Relaxed structures from a DFT study of a free-standing 1.16 nm thick (100) film of Ir (Fm-3m); 6 atomic layers, with 6.7 F atoms/nm² adsorbed in an ordered layer on the top face

They can include metastable forms, forms that only their symmetry keeps from distorting, and reference structures, such as a clean host or a free molecule. Many lattices were held, and may come from another functional.

A film (1 F and 12 Ir atoms), relaxed in PBEsol:
13
Lattice="2.724 2.724 0 -2.724 2.724 0 0 0 24.6" pbc="T T F"
Ir -1.367 3.981 7.51
Ir 1.358 3.991 7.51
Ir -0.002 2.623 9.313
Ir -0.007 5.347 9.313
Ir -1.366 3.985 11.236
Ir 1.357 3.981 11.236
Ir -0.008 2.618 13.155
Ir 0 5.342 13.155
Ir -1.365 3.966 15.072
Ir 1.359 3.992 15.072
Ir -0.052 2.616 16.906
Ir 0.047 5.34 16.906
F 1.363 2.618 18.477

A film (1 F and 12 Ir atoms), relaxed in r2SCAN:
13
Lattice="2.724 2.724 0 -2.724 2.724 0 0 0 24.6" pbc="T T F"
Ir -1.285 1.362 7.499
Ir -1.275 4.086 7.499
Ir -2.642 2.728 9.32
Ir 0.082 2.72 9.32
Ir -1.278 1.362 11.258
Ir -1.283 4.086 11.258
Ir -2.642 2.717 13.197
Ir 0.082 2.731 13.197
Ir -1.289 1.362 15.125
Ir -1.271 4.086 15.125
Ir -2.642 2.664 16.983
Ir 0.082 2.785 16.983
F 0.082 1.362 18.544

A film (1 F and 12 Ir atoms), relaxed in PBEsol:
13
Lattice="2.724 2.724 0 -2.724 2.724 0 0 0 24.6" pbc="T T F"
Ir -1.348 1.414 7.591
Ir 1.376 1.414 7.591
Ir 0.014 0.052 9.398
Ir 0.014 2.776 9.393
Ir -1.348 1.414 11.316
Ir 1.376 1.414 11.316
Ir 0.014 0.052 13.233
Ir 0.014 2.776 13.237
Ir -1.348 1.414 15.159
Ir 1.376 1.414 15.159
Ir 0.014 2.776 16.935
Ir 0.014 0.052 17.017
F 0.014 0.052 18.936

A film (1 F and 12 Ir atoms), relaxed in r2SCAN:
13
Lattice="2.724 2.724 0 -2.724 2.724 0 0 0 24.6" pbc="T T F"
Ir -1.348 1.414 7.545
Ir 1.376 1.414 7.545
Ir 0.014 0.052 9.363
Ir 0.014 2.776 9.368
Ir -1.348 1.414 11.304
Ir 1.376 1.414 11.304
Ir 0.014 0.052 13.239
Ir 0.014 2.776 13.244
Ir -1.348 1.414 15.18
Ir 1.376 1.414 15.18
Ir 0.014 2.776 16.975
Ir 0.014 0.052 17.055
F 0.014 0.052 18.981
